Relaxed structures from a DFT study of NH3 on S's site in free-standing monolayer 2H-MoS2

They can include metastable forms and reference structures, such as a clean host or a free molecule. Learned potentials proposed many of the starting structures, and made any amorphous part.

A slab (H3Mo36NS71, charge +2), relaxed in r2SCAN+rVV10:
111
Lattice="19.0338 0 0 -9.5169 16.4837 0 0 0 19" pbc="T T F"
S 0 1.793 7.631
S 1.631 4.586 7.649
S 3.166 1.844 7.658
S 6.341 1.838 7.669
S 9.518 1.836 7.668
S 12.695 1.838 7.67
S 15.868 1.844 7.658
S -1.63 4.586 7.65
S 4.774 4.582 7.668
S 7.936 4.58 7.668
S 11.1 4.58 7.669
S 14.262 4.582 7.67
S -3.183 7.33 7.666
S 0.001 7.325 7.659
S 3.185 7.33 7.665
S 6.352 7.326 7.668
S 9.518 7.324 7.669
S 12.683 7.326 7.67
S -4.764 10.073 7.666
S -1.588 10.07 7.665
S 1.59 10.071 7.665
S 4.766 10.073 7.665
S 7.935 10.068 7.668
S 11.101 10.068 7.668
S -6.352 12.815 7.666
S -3.177 12.821 7.664
S 0.001 12.821 7.663
S 3.179 12.821 7.663
S 6.353 12.815 7.666
S 9.518 12.808 7.669
S -7.95 15.546 7.652
S 7.95 15.546 7.651
S -4.767 15.571 7.662
S -1.588 15.572 7.664
S 1.59 15.572 7.664
S 4.769 15.571 7.662
H 0.001 3.667 9.141
Mo 3.15 0.009 9.211
Mo 6.338 0.004 9.22
Mo 9.518 0.002 9.221
Mo 12.698 0.004 9.221
Mo 15.885 0.009 9.211
Mo 1.591 2.723 9.222
Mo 4.749 2.75 9.228
Mo 14.286 2.75 9.23
Mo 17.443 2.723 9.222
Mo 7.93 2.75 9.226
Mo 11.106 2.75 9.227
Mo 0.001 5.505 9.217
Mo 3.194 5.502 9.226
Mo 6.353 5.495 9.228
Mo 9.518 5.494 9.228
Mo 12.682 5.495 9.229
Mo 15.841 5.502 9.227
Mo -1.588 8.235 9.222
Mo 1.59 8.235 9.221
Mo 4.766 8.244 9.224
Mo 7.934 8.24 9.227
Mo 11.101 8.24 9.228
Mo 14.269 8.244 9.226
Mo -3.176 10.988 9.221
Mo 0.001 10.987 9.219
Mo 3.178 10.988 9.22
Mo 6.35 10.986 9.224
Mo 9.518 10.982 9.228
Mo 12.685 10.987 9.225
Mo -4.767 13.738 9.22
Mo -1.589 13.738 9.218
Mo 1.59 13.738 9.219
Mo 4.769 13.737 9.22
Mo 7.937 13.729 9.229
Mo 11.099 13.729 9.229
Mo 9.517 16.475 9.189
N 0.001 1.969 10.563
S 3.155 1.827 10.784
S 6.341 1.831 10.78
S 9.517 1.831 10.781
S 12.694 1.831 10.782
S 15.881 1.826 10.785
S -1.616 4.589 10.791
S 1.619 4.589 10.79
S 4.772 4.582 10.786
S 7.935 4.578 10.787
S 11.1 4.578 10.788
S 14.263 4.582 10.788
S -3.18 7.334 10.783
S 0.001 7.324 10.781
S 3.182 7.334 10.781
S 6.35 7.327 10.785
S 9.517 7.325 10.787
S 12.685 7.328 10.786
S -4.76 10.076 10.782
S -1.586 10.072 10.776
S 1.588 10.072 10.775
S 4.762 10.075 10.781
S 7.932 10.069 10.786
S 11.104 10.069 10.786
S -6.344 12.817 10.781
S -3.176 12.823 10.775
S 0.001 12.822 10.774
S 3.177 12.823 10.775
S 6.345 12.816 10.781
S 9.518 12.809 10.787
S -7.94 15.573 10.766
S -4.773 15.574 10.77
S -1.59 15.569 10.775
S 1.591 15.569 10.776
S 4.775 15.573 10.771
S 7.941 15.573 10.766
H 0.008 1.073 11.09
H -0.004 2.6 11.369

A slab (H3Mo36NS71, charge +2), relaxed in r2SCAN+rVV10:
111
Lattice="19.0338 0 0 -9.5169 16.4837 0 0 0 19" pbc="T T F"
S 6.338 1.842 7.519
S 9.517 1.837 7.51
S 12.695 1.841 7.517
S 3.159 1.866 7.527
S 15.874 1.864 7.528
S -1.607 4.548 7.528
S 1.611 4.553 7.526
S 4.765 4.581 7.527
S 7.933 4.583 7.514
S 11.103 4.583 7.514
S 14.273 4.582 7.528
S -3.175 7.314 7.519
S 0.001 7.3 7.52
S 3.181 7.318 7.516
S 6.351 7.325 7.514
S 9.519 7.326 7.512
S 12.687 7.324 7.514
S -4.761 10.069 7.51
S -1.587 10.063 7.508
S 1.591 10.064 7.508
S 4.766 10.072 7.51
S 7.936 10.071 7.514
S 11.102 10.07 7.514
S -6.353 12.819 7.517
S -3.18 12.823 7.508
S 0.002 12.821 7.504
S 3.184 12.824 7.508
S 6.359 12.823 7.519
S 9.518 12.816 7.528
S -7.963 15.561 7.527
S -4.779 15.581 7.52
S -1.592 15.575 7.508
S 1.594 15.575 7.508
S 4.783 15.581 7.52
S 7.97 15.564 7.528
S 0.002 1.831 7.613
Mo 3.143 0.017 9.077
Mo 6.338 0.007 9.07
Mo 9.518 0.003 9.063
Mo 12.698 0.007 9.069
Mo 15.894 0.018 9.077
Mo 1.602 2.758 9.096
Mo 4.764 2.754 9.092
Mo 7.932 2.752 9.071
Mo 11.102 2.752 9.071
Mo 14.268 2.755 9.091
Mo 17.434 2.754 9.097
Mo 0.002 5.458 9.077
Mo 3.186 5.499 9.09
Mo 6.353 5.499 9.077
Mo 9.518 5.496 9.071
Mo 12.684 5.498 9.078
Mo 15.856 5.494 9.093
Mo -1.587 8.231 9.07
Mo 1.591 8.232 9.069
Mo 4.766 8.242 9.07
Mo 7.934 8.241 9.071
Mo 11.103 8.241 9.072
Mo 14.273 8.239 9.072
Mo -3.173 10.987 9.063
Mo 0.002 10.985 9.06
Mo 3.177 10.988 9.063
Mo 6.35 10.987 9.072
Mo 9.519 10.981 9.078
Mo 12.689 10.984 9.071
Mo -4.767 13.739 9.069
Mo -1.588 13.738 9.06
Mo 1.592 13.739 9.06
Mo 4.77 13.74 9.07
Mo 7.937 13.73 9.093
Mo 11.103 13.724 9.09
Mo 9.52 16.467 9.098
S 3.171 1.838 10.641
S 6.358 1.83 10.633
S 9.517 1.83 10.625
S 12.675 1.83 10.632
S 15.85 1.837 10.641
S -1.589 4.573 10.642
S 1.599 4.587 10.64
S 4.779 4.59 10.643
S 7.939 4.58 10.632
S 11.098 4.58 10.632
S 14.258 4.589 10.644
S -3.175 7.337 10.634
S 0.002 7.311 10.624
S 3.181 7.34 10.632
S 6.351 7.332 10.631
S 9.519 7.326 10.629
S 12.686 7.331 10.632
S -4.755 10.073 10.625
S -1.583 10.072 10.619
S 1.587 10.072 10.618
S 4.76 10.075 10.625
S 7.931 10.067 10.632
S 11.107 10.066 10.632
S -6.334 12.807 10.632
S -3.171 12.822 10.618
S 0.002 12.82 10.614
S 3.175 12.822 10.619
S 6.339 12.812 10.634
S 9.519 12.798 10.644
S -7.927 15.554 10.641
S -4.77 15.575 10.624
S -1.587 15.567 10.619
S 1.589 15.568 10.619
S 4.773 15.575 10.625
S 7.94 15.567 10.642
N 0 1.829 11.09
H 0.593 1.098 11.492
H -0.928 1.682 11.496
H 0.338 2.707 11.492

A slab (H3Mo36NS71, charge +2), relaxed in r2SCAN+rVV10:
111
Lattice="19.0338 0 0 -9.5169 16.4837 0 0 0 19" pbc="T T F"
S -0.003 1.839 7.301
S 6.354 1.839 7.315
S 9.52 1.837 7.304
S 12.691 1.84 7.3
S 15.859 1.854 7.291
S -1.606 4.566 7.305
S 1.585 4.559 7.329
S 4.767 4.588 7.323
S 7.933 4.585 7.315
S 11.101 4.586 7.305
S 14.269 4.585 7.306
S -3.18 7.319 7.308
S -0.003 7.312 7.311
S 3.174 7.311 7.321
S 6.348 7.329 7.314
S 9.517 7.329 7.309
S 12.684 7.328 7.307
S -4.765 10.07 7.308
S -1.589 10.065 7.305
S 1.587 10.062 7.306
S 4.762 10.067 7.309
S 7.933 10.073 7.311
S 11.1 10.073 7.312
S -6.353 12.819 7.32
S -3.178 12.815 7.309
S -0.002 12.816 7.301
S 3.177 12.816 7.3
S 6.355 12.821 7.308
S 9.519 12.817 7.318
S -7.945 15.562 7.327
S -4.767 15.56 7.319
S -1.591 15.569 7.308
S 1.587 15.569 7.298
S 4.765 15.57 7.295
S 7.953 15.57 7.307
S 3.167 1.841 7.38
Mo 15.873 0.011 8.848
Mo 17.441 2.733 8.839
Mo -0.013 0.025 8.87
Mo 6.342 0.002 8.871
Mo 9.52 0.002 8.859
Mo 12.694 0.004 8.853
Mo 7.943 2.75 8.871
Mo 1.529 2.759 8.902
Mo 4.808 2.777 8.889
Mo 11.107 2.752 8.86
Mo 14.274 2.754 8.864
Mo -0.007 5.479 8.871
Mo 3.168 5.482 8.888
Mo 6.352 5.506 8.879
Mo 9.521 5.499 8.868
Mo 12.685 5.497 8.865
Mo 15.852 5.491 8.871
Mo -1.591 8.233 8.864
Mo 1.583 8.232 8.868
Mo 4.761 8.239 8.872
Mo 7.934 8.244 8.87
Mo 11.101 8.242 8.868
Mo 14.271 8.239 8.866
Mo -3.175 10.981 8.863
Mo -0.001 10.983 8.859
Mo 3.174 10.985 8.861
Mo 6.347 10.99 8.867
Mo 9.516 10.986 8.873
Mo 12.686 10.984 8.871
Mo -4.758 13.727 8.875
Mo -1.587 13.732 8.861
Mo 1.588 13.736 8.854
Mo 4.764 13.738 8.856
Mo 7.936 13.743 8.874
Mo 11.092 13.729 8.884
Mo -6.349 16.44 8.893
N 0.109 1.77 10.204
S 3.194 1.834 10.352
S 6.38 1.829 10.436
S 9.532 1.83 10.42
S 12.688 1.83 10.414
S 15.862 1.827 10.407
S -1.595 4.563 10.415
S 4.778 4.604 10.446
S 7.945 4.585 10.43
S 11.104 4.58 10.423
S 14.264 4.581 10.426
S -3.178 7.326 10.423
S -0.009 7.321 10.422
S 3.17 7.327 10.431
S 6.351 7.338 10.432
S 9.52 7.328 10.427
S 12.686 7.326 10.425
S -4.758 10.068 10.424
S -1.586 10.067 10.418
S 1.585 10.071 10.418
S 4.757 10.076 10.423
S 7.929 10.074 10.428
S 11.101 10.068 10.429
S -6.346 12.807 10.433
S -3.164 12.808 10.422
S 0.004 12.818 10.413
S 3.175 12.823 10.412
S 6.342 12.824 10.421
S 9.507 12.81 10.435
S -4.743 15.544 10.438
S -7.959 15.558 10.44
S -1.579 15.564 10.417
S 1.592 15.567 10.41
S 4.766 15.575 10.406
S 7.929 15.59 10.423
S 1.56 4.583 10.451
H -0.639 2.305 10.701
H 0.538 1.358 11.035
H 3.24 1.836 11.709

A slab (H3Mo36NS71), relaxed in r2SCAN+rVV10:
111
Lattice="19.0338 0 0 -9.5169 16.4837 0 0 0 19" pbc="T T F"
S 9.511 1.834 7.237
S 12.686 1.837 7.218
S 15.853 1.847 7.164
S -1.57 4.574 7.227
S 11.103 4.581 7.236
S 14.279 4.582 7.23
S -3.169 7.322 7.239
S 9.52 7.327 7.243
S 12.693 7.327 7.24
S -4.759 10.072 7.242
S -1.588 10.064 7.242
S 1.583 10.058 7.242
S 4.759 10.065 7.237
S 7.934 10.071 7.236
S 11.106 10.074 7.24
S -6.345 12.824 7.239
S -3.181 12.822 7.242
S -0.01 12.814 7.232
S 3.164 12.809 7.22
S 6.349 12.813 7.217
S 9.522 12.82 7.23
S -7.926 15.583 7.227
S -1.6 15.571 7.243
S 1.573 15.566 7.22
S 4.745 15.559 7.195
S 7.941 15.551 7.163
S 6.327 1.838 7.266
S 0.052 1.861 7.27
S 4.756 4.576 7.278
S 7.929 4.581 7.253
S 0.007 7.3 7.261
S 3.171 7.306 7.266
S 6.346 7.322 7.253
S -4.776 15.586 7.261
S 3.109 1.875 7.352
S 1.593 4.501 7.352
Mo 15.87 0.004 8.727
Mo 18.965 0.016 8.706
Mo 17.428 2.678 8.707
Mo 3.16 0.007 8.83
Mo 6.341 0 8.812
Mo 9.516 -0.001 8.788
Mo 12.688 -0.001 8.763
Mo 7.937 2.747 8.806
Mo 11.109 2.745 8.786
Mo 14.286 2.739 8.771
Mo 4.774 2.763 8.849
Mo 0.001 5.479 8.83
Mo 3.194 5.499 8.849
Mo 6.353 5.498 8.819
Mo 9.523 5.496 8.8
Mo 12.693 5.49 8.791
Mo 15.862 5.484 8.785
Mo -4.754 8.238 8.798
Mo -1.587 8.234 8.802
Mo 1.585 8.237 8.812
Mo 4.762 8.246 8.806
Mo 7.936 8.245 8.8
Mo 11.107 8.243 8.797
Mo -6.345 10.993 8.798
Mo -3.174 10.987 8.796
Mo -0.002 10.985 8.793
Mo 3.171 10.987 8.788
Mo 6.346 10.994 8.786
Mo 9.516 10.993 8.791
Mo -4.765 13.739 8.802
Mo -1.59 13.735 8.793
Mo 1.584 13.734 8.778
Mo 4.758 13.735 8.763
Mo 7.93 13.749 8.771
Mo 11.095 13.74 8.785
Mo 1.531 2.715 8.996
S 9.532 1.826 10.349
S 12.706 1.821 10.329
S 15.912 1.789 10.317
S -1.592 4.498 10.319
S 11.113 4.572 10.348
S 14.281 4.563 10.338
S 4.762 10.088 10.348
S 7.931 10.084 10.348
S 0.004 12.822 10.343
S 3.177 12.828 10.331
S 6.345 12.839 10.329
S 9.507 12.832 10.337
S -8.003 15.602 10.319
S 1.596 15.567 10.331
S 4.772 15.575 10.3
S 7.92 15.631 10.316
S 3.243 1.808 10.418
S 6.373 1.825 10.377
S 4.786 4.594 10.4
S 7.949 4.58 10.364
S 1.602 4.651 10.417
S -3.171 7.311 10.353
S -0.01 7.327 10.369
S 6.355 7.34 10.364
S 9.524 7.329 10.355
S 12.693 7.321 10.35
S 3.182 7.352 10.376
S -4.759 10.072 10.352
S -1.588 10.072 10.351
S 1.586 10.081 10.353
S 11.101 10.078 10.35
S -6.357 12.828 10.353
S -3.174 12.819 10.351
S -4.761 15.558 10.369
S -1.579 15.562 10.353
N 0.539 2.142 11.088
H 0.432 1.136 11.212
H -0.389 2.544 11.21
H 1.137 2.491 11.837

A slab (H3Mo36NS71, net moment 2 μB), relaxed in r2SCAN+rVV10:
111
Lattice="19.0338 0 0 -9.5169 16.4837 0 0 0 19" pbc="T T F"
S 15.822 1.829 7.312
S -1.581 4.632 7.341
S -7.882 15.545 7.343
S 7.911 15.536 7.313
S 6.327 1.838 7.419
S 9.506 1.832 7.393
S 12.673 1.833 7.369
S 4.751 4.573 7.431
S 7.923 4.578 7.403
S 11.096 4.58 7.384
S 14.271 4.588 7.373
S -3.172 7.341 7.381
S 0.01 7.316 7.408
S 3.17 7.308 7.416
S 6.341 7.318 7.403
S 9.515 7.324 7.39
S 12.689 7.33 7.382
S -4.754 10.075 7.386
S -1.583 10.073 7.391
S 1.585 10.065 7.396
S 4.755 10.064 7.391
S 7.93 10.066 7.383
S 11.107 10.07 7.382
S -6.33 12.812 7.381
S -3.171 12.824 7.391
S -0.004 12.819 7.39
S 3.166 12.813 7.381
S 6.338 12.806 7.369
S 9.523 12.811 7.373
S -4.762 15.582 7.41
S -1.594 15.571 7.398
S 1.576 15.566 7.382
S 4.75 15.562 7.365
S 0.027 1.846 7.471
S 3.123 1.869 7.485
S 1.595 4.517 7.483
Mo 17.381 2.789 8.828
Mo 9.52 16.406 8.831
Mo 9.516 -0.001 8.947
Mo 12.687 0.001 8.926
Mo 15.87 0.004 8.898
Mo 11.102 2.747 8.938
Mo 14.27 2.743 8.914
Mo -3.173 5.507 8.927
Mo 9.518 5.495 8.948
Mo 12.688 5.497 8.934
Mo -4.758 8.244 8.941
Mo -1.588 8.243 8.949
Mo 7.932 8.242 8.948
Mo 11.105 8.242 8.941
Mo -6.341 10.987 8.941
Mo -3.171 10.99 8.945
Mo 0 10.989 8.948
Mo 3.172 10.989 8.946
Mo 6.345 10.988 8.938
Mo 9.518 10.986 8.933
Mo -7.92 13.727 8.926
Mo -4.758 13.733 8.95
Mo -1.586 13.736 8.949
Mo 1.586 13.736 8.94
Mo 4.759 13.733 8.925
Mo 7.925 13.733 8.914
Mo 3.17 0.002 8.973
Mo 6.345 -0.001 8.965
Mo 7.932 2.748 8.96
Mo 4.765 2.754 9
Mo 0 5.491 8.97
Mo 3.183 5.499 8.998
Mo 6.348 5.496 8.971
Mo 1.586 8.243 8.963
Mo 4.761 8.243 8.958
Mo 1.557 2.73 9.118
S 6.368 1.825 10.53
S 9.528 1.83 10.504
S 12.699 1.83 10.483
S 15.896 1.831 10.451
S -1.598 4.542 10.477
S 4.779 4.592 10.548
S 7.945 4.581 10.516
S 11.111 4.578 10.496
S 14.277 4.572 10.475
S -3.177 7.324 10.497
S -0.01 7.333 10.515
S 6.353 7.337 10.515
S 9.522 7.329 10.501
S 12.69 7.324 10.495
S 3.179 7.351 10.527
S -4.758 10.073 10.499
S -1.588 10.075 10.503
S 1.586 10.082 10.509
S 4.763 10.083 10.503
S 7.934 10.08 10.495
S 11.102 10.074 10.494
S -6.348 12.816 10.498
S -3.171 12.817 10.504
S 0.004 12.822 10.501
S 3.178 12.827 10.493
S 6.348 12.829 10.483
S 9.512 12.824 10.475
S -7.967 15.571 10.477
S -4.757 15.555 10.518
S -1.578 15.563 10.51
S 1.595 15.569 10.494
S 4.773 15.576 10.466
S 7.95 15.599 10.452
S 3.228 1.81 10.568
S 1.596 4.642 10.563
H -0.563 1.664 11.032
N 0.383 2.041 11.084
H 0.946 1.344 11.568
H 0.333 2.861 11.688

A slab (H3Mo36NS71), relaxed in r2SCAN+rVV10:
111
Lattice="19.0338 0 0 -9.5169 16.4837 0 0 0 19" pbc="T T F"
S -1.602 4.71 7.428
S 12.677 1.819 7.531
S 15.835 1.792 7.479
S 11.074 4.574 7.53
S 14.246 4.584 7.491
S 9.488 7.322 7.55
S 12.665 7.337 7.511
S -3.187 7.38 7.49
S 0.02 7.353 7.534
S -4.761 10.093 7.516
S -1.571 10.098 7.527
S 11.084 10.075 7.541
S -6.337 12.819 7.545
S -3.159 12.833 7.541
S 6.328 1.83 7.585
S 9.507 1.828 7.555
S 4.724 4.563 7.615
S 7.9 4.573 7.571
S 3.164 7.287 7.601
S 6.321 7.311 7.586
S 1.606 10.077 7.568
S 4.759 10.062 7.59
S 7.913 10.067 7.574
S 0.021 12.83 7.556
S 3.196 12.824 7.581
S 6.359 12.826 7.6
S 9.503 12.818 7.579
S -7.924 15.562 7.615
S -4.753 15.572 7.574
S -1.578 15.573 7.56
S 1.603 15.567 7.562
S 4.796 15.567 7.586
S 7.991 15.576 7.634
S 0.029 1.794 7.65
S 3.132 1.831 7.664
S 1.582 4.489 7.652
Mo -1.645 2.911 8.929
Mo -3.201 5.544 9.028
Mo 9.529 0 9.114
Mo 12.704 0.009 9.113
Mo 15.899 0.018 9.139
Mo 7.931 2.742 9.126
Mo 11.105 2.748 9.095
Mo 14.275 2.752 9.054
Mo -0.047 5.526 9.082
Mo 6.329 5.484 9.148
Mo 9.505 5.49 9.105
Mo 12.674 5.501 9.061
Mo 1.581 8.245 9.126
Mo 4.747 8.229 9.148
Mo 7.919 8.233 9.126
Mo 11.092 8.238 9.088
Mo -1.593 8.263 9.071
Mo 14.263 8.258 9.061
Mo -3.168 10.993 9.083
Mo 0.006 10.996 9.106
Mo 3.177 10.992 9.137
Mo 6.344 10.983 9.144
Mo 9.512 10.977 9.121
Mo 12.692 10.979 9.088
Mo -4.743 13.725 9.109
Mo -1.573 13.737 9.107
Mo 1.6 13.741 9.123
Mo 4.772 13.742 9.146
Mo 11.121 13.694 9.125
Mo -3.159 16.474 9.13
Mo 4.764 2.735 9.171
Mo 3.143 5.469 9.181
Mo 7.943 13.735 9.165
Mo -6.316 16.449 9.166
Mo -9.455 16.45 9.239
Mo 1.549 2.663 9.29
H -0.293 2.885 9.932
S 12.714 1.855 10.646
S 15.936 1.912 10.595
S -1.648 4.629 10.599
S 11.112 4.584 10.641
S 14.271 4.595 10.596
S -3.192 7.344 10.611
S 12.691 7.324 10.624
S -4.754 10.066 10.634
S -1.593 10.075 10.643
S 3.243 1.794 10.745
S 6.375 1.815 10.698
S 9.536 1.833 10.667
S 1.512 4.576 10.733
S 4.753 4.573 10.724
S 7.939 4.573 10.682
S -0.035 7.34 10.65
S 3.148 7.325 10.706
S 6.342 7.32 10.697
S 9.523 7.319 10.662
S 1.576 10.079 10.679
S 4.753 10.068 10.699
S 7.935 10.059 10.687
S 11.114 10.056 10.653
S -6.315 12.778 10.663
S -3.157 12.805 10.656
S 0.006 12.821 10.668
S 3.175 12.828 10.692
S 6.347 12.814 10.708
S 9.532 12.788 10.694
S -7.859 15.444 10.713
S -4.718 15.53 10.696
S -1.564 15.559 10.673
S 1.602 15.578 10.672
S 4.774 15.596 10.684
S 7.936 15.574 10.733
N 0.459 1.425 10.812
H -0.364 1.828 11.242
H 1.029 1.06 11.572

A slab (H3Mo36NS71, charge +1, net moment 1 μB), relaxed in r2SCAN+rVV10:
111
Lattice="19.0338 0 0 -9.5169 16.4837 0 0 0 19" pbc="T T F"
S 15.852 1.857 7.226
S 7.952 15.544 7.23
S 6.333 1.837 7.304
S 9.513 1.834 7.279
S 12.687 1.839 7.266
S -1.586 4.584 7.276
S 4.753 4.576 7.321
S 7.927 4.581 7.291
S 11.101 4.583 7.278
S 14.274 4.586 7.28
S -3.172 7.326 7.287
S 0.007 7.298 7.311
S 3.171 7.306 7.311
S 6.345 7.32 7.294
S 9.518 7.326 7.284
S 12.69 7.328 7.282
S -4.759 10.072 7.286
S -1.586 10.063 7.287
S 1.586 10.058 7.288
S 4.76 10.064 7.283
S 7.934 10.068 7.281
S 11.106 10.072 7.284
S -6.345 12.82 7.288
S -3.178 12.821 7.286
S -0.003 12.815 7.278
S 3.174 12.813 7.27
S 6.353 12.811 7.27
S 9.524 12.814 7.283
S -7.927 15.564 7.276
S -4.776 15.582 7.307
S -1.595 15.57 7.285
S 1.583 15.568 7.268
S 4.764 15.568 7.257
S 0.034 1.85 7.381
S 3.122 1.869 7.382
S 1.595 4.511 7.386
Mo 9.519 0 8.832
Mo 12.694 0.004 8.816
Mo 15.889 0.014 8.793
Mo 7.937 2.749 8.846
Mo 11.106 2.748 8.831
Mo 14.278 2.745 8.827
Mo 17.401 2.73 8.781
Mo 9.52 5.495 8.841
Mo 12.687 5.495 8.837
Mo 15.854 5.496 8.841
Mo -4.759 8.241 8.843
Mo -1.588 8.234 8.85
Mo 7.934 8.242 8.843
Mo 11.104 8.241 8.84
Mo -6.345 10.988 8.844
Mo -3.172 10.987 8.841
Mo 0.001 10.985 8.839
Mo 3.175 10.987 8.835
Mo 6.348 10.988 8.835
Mo 9.518 10.985 8.84
Mo -4.763 13.735 8.848
Mo -1.586 13.735 8.837
Mo 1.59 13.736 8.825
Mo 4.766 13.736 8.818
Mo 7.932 13.736 8.831
Mo 11.102 13.731 8.845
Mo 9.481 16.454 8.784
Mo 3.159 0.007 8.877
Mo 6.344 0 8.854
Mo 4.775 2.754 8.888
Mo 0.002 5.474 8.881
Mo 3.186 5.497 8.894
Mo 6.352 5.497 8.86
Mo 1.588 8.236 8.859
Mo 4.764 8.242 8.851
Mo 1.569 2.732 9.025
S 6.377 1.825 10.417
S 9.53 1.828 10.392
S 12.695 1.825 10.381
S 15.892 1.814 10.373
S -1.604 4.538 10.385
S 4.788 4.591 10.44
S 7.947 4.579 10.406
S 11.106 4.575 10.393
S 14.267 4.573 10.389
S -3.178 7.324 10.402
S -0.007 7.328 10.417
S 6.355 7.335 10.408
S 9.522 7.326 10.398
S 12.688 7.324 10.397
S 3.184 7.35 10.422
S -4.758 10.072 10.399
S -1.585 10.074 10.398
S 1.589 10.081 10.4
S 4.763 10.082 10.396
S 7.931 10.075 10.396
S 11.103 10.071 10.398
S -6.347 12.816 10.403
S -3.169 12.818 10.397
S 0.007 12.823 10.388
S 3.18 12.828 10.381
S 6.343 12.825 10.384
S 9.511 12.815 10.393
S -7.973 15.579 10.385
S -4.757 15.557 10.414
S -1.576 15.564 10.396
S 1.598 15.568 10.379
S 4.779 15.579 10.357
S 7.929 15.6 10.374
S 3.25 1.813 10.46
S 1.607 4.641 10.469
N 0.443 2.094 11.06
H 0.087 1.147 11.188
H -0.327 2.721 11.296
H 1.158 2.229 11.774

A slab (H3Mo36NS71, charge +1, net moment 1 μB), relaxed in r2SCAN+rVV10:
111
Lattice="19.0338 0 0 -9.5169 16.4837 0 0 0 19" pbc="T T F"
S 15.851 1.857 7.222
S 7.952 15.545 7.228
S 6.331 1.837 7.302
S 9.511 1.835 7.276
S 12.685 1.84 7.263
S -1.587 4.586 7.272
S 4.752 4.576 7.318
S 7.926 4.581 7.289
S 11.099 4.583 7.275
S 14.272 4.586 7.276
S -3.173 7.327 7.283
S 0.006 7.3 7.307
S 3.17 7.307 7.307
S 6.344 7.321 7.29
S 9.516 7.326 7.281
S 12.688 7.329 7.279
S -4.76 10.073 7.282
S -1.587 10.064 7.283
S 1.585 10.06 7.285
S 4.759 10.065 7.28
S 7.933 10.068 7.278
S 11.104 10.072 7.28
S -6.346 12.82 7.284
S -3.18 12.823 7.283
S -0.005 12.816 7.275
S 3.172 12.814 7.266
S 6.352 12.812 7.267
S 9.522 12.815 7.28
S -7.929 15.565 7.274
S -4.778 15.584 7.304
S -1.597 15.571 7.282
S 1.582 15.568 7.265
S 4.763 15.569 7.254
S 0.033 1.851 7.377
S 3.12 1.869 7.38
S 1.593 4.512 7.383
Mo 9.518 0 8.829
Mo 12.693 0.004 8.813
Mo 15.887 0.014 8.79
Mo 7.936 2.749 8.844
Mo 11.105 2.748 8.828
Mo 14.276 2.745 8.823
Mo 17.399 2.731 8.776
Mo 9.519 5.496 8.838
Mo 12.686 5.495 8.833
Mo 15.854 5.496 8.837
Mo -1.589 8.235 8.846
Mo 4.763 8.243 8.847
Mo 7.933 8.242 8.84
Mo 11.103 8.242 8.837
Mo 14.274 8.241 8.839
Mo -3.174 10.988 8.837
Mo 0 10.986 8.835
Mo 3.174 10.988 8.832
Mo 6.347 10.989 8.831
Mo 9.516 10.986 8.836
Mo 12.688 10.988 8.84
Mo -4.764 13.736 8.845
Mo -1.588 13.736 8.834
Mo 1.589 13.737 8.822
Mo 4.765 13.736 8.815
Mo 7.931 13.737 8.828
Mo 11.101 13.731 8.841
Mo 9.48 16.456 8.783
Mo 3.157 0.008 8.875
Mo 6.342 0.001 8.851
Mo 4.773 2.755 8.886
Mo 0 5.476 8.877
Mo 3.185 5.498 8.89
Mo 6.351 5.497 8.858
Mo 1.586 8.237 8.855
Mo 1.568 2.733 9.023
S 6.376 1.825 10.415
S 9.528 1.828 10.389
S 12.694 1.826 10.377
S 15.891 1.814 10.369
S -1.604 4.538 10.381
S 4.786 4.592 10.438
S 7.945 4.58 10.403
S 11.105 4.576 10.39
S 14.266 4.574 10.385
S -3.179 7.325 10.398
S -0.009 7.33 10.413
S 6.354 7.336 10.405
S 9.52 7.327 10.395
S 12.687 7.324 10.393
S 3.182 7.352 10.419
S -4.759 10.073 10.395
S -1.587 10.075 10.394
S 1.587 10.081 10.396
S 4.762 10.083 10.393
S 7.93 10.075 10.393
S 11.102 10.071 10.394
S -6.348 12.816 10.399
S -3.17 12.819 10.394
S 0.005 12.823 10.385
S 3.179 12.829 10.377
S 6.342 12.826 10.38
S 9.51 12.815 10.39
S -7.973 15.577 10.382
S -4.758 15.558 10.411
S -1.578 15.564 10.393
S 1.597 15.569 10.376
S 4.778 15.579 10.354
S 7.928 15.602 10.371
S 3.248 1.813 10.459
S 1.605 4.643 10.465
N 0.451 2.094 11.058
H 0.191 1.119 11.206
H -0.382 2.648 11.263
H 1.135 2.32 11.778
